Relaxed crystal structures

KCu2NbS4 (Ama2), relaxed in HSEsol:
{"group": "Ama2", "cell": {"a": 7.411, "b": 18.246, "c": 5.48}, "sites": [["K", "4b", 0.75, 0.1787, 0.25], ["Cu", "4a", 0, 0, -0.0212], ["Cu", "4b", 0.25, 0.1053, 0.4996], ["Nb", "4b", 0.25, 0.1116, -0.0004], ["S", "4b", 0.25, 0.2091, 0.2538], ["S", "4b", 0.25, 0.0067, 0.2339], ["S", "8c", 0.0013, 0.1069, 0.7555]]}

KCu2NbS4 (P-42m), relaxed in HSEsol:
{"group": "P-42m", "cell": {"a": 5.539, "c": 7.24}, "sites": [["Nb", "1a", 0, 0, 0], ["Cu", "2e", 0.5, 0, 0], ["K", "1b", 0.5, 0.5, 0.5], ["S", "4n", 0.241, 0.241, 0.1746]]}

KAg2NbS4 (I-42m), relaxed in HSEsol:
{"group": "I-42m", "cell": {"a": 6.595, "c": 9.034}, "sites": [["K", "2a", 0, 0, 0], ["Nb", "2b", 0, 0, 0.5], ["Ag", "4d", 0, 0.5, 0.25], ["S", "8i", 0.1985, 0.1985, 0.3547]]}

KAg2NbS4 (Ama2), relaxed in HSEsol:
{"group": "Ama2", "cell": {"a": 8.109, "b": 18.381, "c": 5.905}, "sites": [["K", "4b", 0.75, 0.1823, 0.25], ["Ag", "4a", 0, 0, 0.0379], ["Ag", "4b", 0.25, 0.1166, 0.568], ["Nb", "4b", 0.25, 0.1168, 0.0694], ["S", "4b", 0.25, 0.218, 0.2838], ["S", "4b", 0.25, 0.0121, 0.2912], ["S", "8c", 0.0172, 0.1213, 0.849]]}

NbS4 (C2/c), relaxed in HSEsol:
{"group": "I2/c", "cell": {"a": 7.466, "b": 10.376, "c": 12.299, "beta": 94.17}, "sites": [["Nb", "8f", 0, 0.0004, 0.133], ["S", "8f", 0.2463, 0.0502, 0.0107], ["S", "8f", 0.0495, 0.1857, 0.0017], ["S", "8f", 0.2336, 0.0988, 0.2655], ["S", "8f", 0.2331, 0.9018, 0.2551]]}

Li3NbS4 (I-43m), relaxed in HSEsol:
{"group": "I-43m", "cell": {"a": 10.186}, "sites": [["Nb", "8c", 0.1409, 0.1409, 0.1409], ["Li", "24g", 0.3686, 0.3686, 0.1308], ["S", "8c", 0.3864, 0.3864, 0.3864], ["S", "24g", 0.1201, 0.1201, 0.3646]]}

Li3NbSeS3 (I-43m), relaxed in HSEsol:
{"group": "I-43m", "cell": {"a": 10.328}, "sites": [["Nb", "8c", 0.1456, 0.1456, 0.1456], ["Li", "24g", 0.3691, 0.3691, 0.1234], ["Se", "8c", 0.3841, 0.3841, 0.3841], ["S", "24g", 0.1211, 0.1211, 0.3654]]}

NbS3 (P-1), relaxed in HSEsol:
{"group": "P-1", "cell": {"a": 4.938, "b": 6.675, "c": 9.41, "alpha": 89.8, "beta": 97.24, "gamma": 89.99}, "sites": [["Nb", "2i", 0.2839, 0.1496, 0.6415], ["Nb", "2i", 0.2864, 0.596, 0.6505], ["S", "2i", 0.76, 0.1343, 0.542], ["S", "2i", 0.7649, 0.6135, 0.5614], ["S", "2i", 0.4752, 0.1241, 0.1989], ["S", "2i", 0.4667, 0.6339, 0.1715], ["S", "2i", 0.8799, 0.1244, 0.1987], ["S", "2i", 0.8708, 0.6334, 0.1694]]}

NbS4 (C2), relaxed in HSEsol:
{"group": "I2", "cell": {"a": 6.996, "b": 11.999, "c": 12.247, "beta": 102.15}, "sites": [["Nb", "4c", 0.001, -0.0003, 0.1329], ["Nb", "4c", 0.0016, 0, 0.3665], ["S", "4c", 0.2413, 0.0848, 0.0352], ["S", "4c", 0.2431, 0.9157, 0.0222], ["S", "4c", 0.1481, 0.8625, 0.5249], ["S", "4c", 0.1482, 0.1378, 0.5122], ["S", "4c", 0.2873, 0.9551, 0.2875], ["S", "4c", 0.0743, 0.8362, 0.2554], ["S", "4c", 0.7166, 0.0451, 0.2195], ["S", "4c", 0.9303, 0.1634, 0.2378]]}

NbS4 (C2/m), relaxed in HSEsol:
{"group": "I2/m", "cell": {"a": 6.565, "b": 12.784, "c": 6.174, "beta": 115.02}, "sites": [["Nb", "4i", 0.0009, 0, 0.2531], ["S", "8j", 0.2878, 0.0804, 0.1296], ["S", "8j", 0.1735, 0.1336, 0.5765]]}
